Relaxed structures: BaAgAlH6

In BaAgAlH6, one Al atom in 4 was replaced by Zn, Ga or Cd. All runs used one cell of 36 atoms, in which the atoms and the lattice relaxed.

Zn substituting for Al in BaAgAlH6 (F-43m), 1 in 4, relaxed in PBEsol (VASP):
{"group": "P-43m", "cell": {"a": 7.645}, "sites": [["Ag", "1a", 0, 0, 0], ["Ag", "3c", 0, 0.5, 0.5], ["Al", "3d", 0, 0, 0.5], ["Ba", "4e", 0.2498, 0.2498, 0.2498], ["H", "6f", 0, 0, 0.2642], ["H", "6g", 0.2534, 0.5, 0.5], ["H", "12h", 0, 0.2343, 0.5], ["Zn", "1b", 0.5, 0.5, 0.5]]}

Ga substituting for Al in BaAgAlH6 (F-43m), 1 in 4, relaxed in PBEsol (VASP):
{"group": "P-43m", "cell": {"a": 7.661}, "sites": [["Ag", "1a", 0, 0, 0], ["Ag", "3c", 0, 0.5, 0.5], ["Al", "3d", 0, 0, 0.5], ["Ba", "4e", 0.2499, 0.2499, 0.2499], ["Ga", "1b", 0.5, 0.5, 0.5], ["H", "6f", 0, 0, 0.2649], ["H", "6g", 0.2622, 0.5, 0.5], ["H", "12h", 0, 0.2356, 0.5]]}

Cd substituting for Al in BaAgAlH6 (F-43m), 1 in 4, relaxed in PBEsol (VASP):
{"group": "P-43m", "cell": {"a": 7.716}, "sites": [["Ag", "1a", 0, 0, 0], ["Ag", "3c", 0, 0.5, 0.5], ["Al", "3d", 0, 0, 0.5], ["Ba", "4e", 0.2454, 0.2454, 0.2454], ["Cd", "1b", 0.5, 0.5, 0.5], ["H", "6f", 0, 0, 0.2647], ["H", "6g", 0.2377, 0.5, 0.5], ["H", "12h", 0, 0.2321, 0.5]]}
